Relaxed point defects in SnAl4Te4 (I-4)

Each is one defect in a periodic cell, named by the atoms that it adds and removes. Nearby atoms may have rearranged, and its site needn't be the most stable one. Unless it was free, the lattice is the bulk crystal's, which may come from another functional.

One Al vacancy (Al31Sn8Te32, net moment 0.6 μB), relaxed in r2SCAN+rVV10:
71
Lattice="-9.5813 9.5813 0 -19.1627 0 0 9.5813 0 12.1449" pbc="T T T"
Te -17.339 3.842 0.028
Te -11.363 5.716 0.039
Te -24.849 7.826 0.005
Sn -9.588 9.58 0.014
Te -20.896 5.698 0.114
Sn -9.447 0.239 0.193
Al -5.889 2.83 1.448
Al -13.469 6.689 1.398
Al -15.323 2.921 1.519
Al -22.998 6.601 1.506
Al -1.891 0.973 1.571
Al -7.703 8.622 1.575
Al -11.518 0.995 1.685
Te -7.26 0.662 2.3
Te -0.915 3.007 3.014
Te -10.604 3.073 3.044
Sn -4.837 4.677 3.039
Te -18.25 6.62 2.959
Te -8.665 6.587 3.021
Te -12.632 8.654 3.042
Te -16.15 0.928 3.096
Sn -14.41 4.852 3.051
Te -22.173 8.587 3.113
Al -8.667 1.779 4.336
Al 0.981 1.902 4.536
Al -16.346 5.827 4.544
Al -20.08 7.601 4.497
Al -10.582 7.736 4.502
Al -2.916 3.786 4.608
Al -6.681 5.726 4.596
Al -12.558 3.902 4.65
Te -7.78 3.723 5.994
Sn -19.17 9.554 6.024
Sn 0.014 0.003 6.074
Te -3.834 1.725 6.056
Te -13.446 1.81 6.057
Te -17.359 3.886 6.115
Te -1.81 5.678 6.134
Te -11.343 5.763 6.135
Te -15.264 7.81 6.058
Te -5.729 7.763 6.055
Al -5.764 2.856 7.514
Al -11.438 0.969 7.615
Al -15.329 2.954 7.563
Al -13.345 6.733 7.619
Al -3.828 6.652 7.565
Al -17.275 8.635 7.593
Al -7.699 8.618 7.649
Al -1.838 0.948 7.673
Te -6.554 0.901 9.146
Te -10.486 2.997 9.084
Te -0.915 3.015 9.09
Sn -4.774 4.724 9.074
Sn -14.331 4.825 9.122
Te -18.23 6.611 9.056
Te -8.595 6.563 9.119
Te -3.003 8.656 9.133
Te 3.029 0.948 9.155
Te -12.4 8.659 9.303
Al -8.591 1.859 10.593
Al 1.043 2.006 10.578
Al -16.215 5.854 10.627
Al -0.969 7.704 10.589
Al -12.463 3.845 10.687
Al -2.905 3.819 10.69
Al -6.585 5.746 10.695
Al -10.302 7.697 10.802
Te -5.727 7.779 12.041
Te -3.846 1.771 12.138
Te 5.715 1.811 12.118
Te 1.793 4.009 12.134
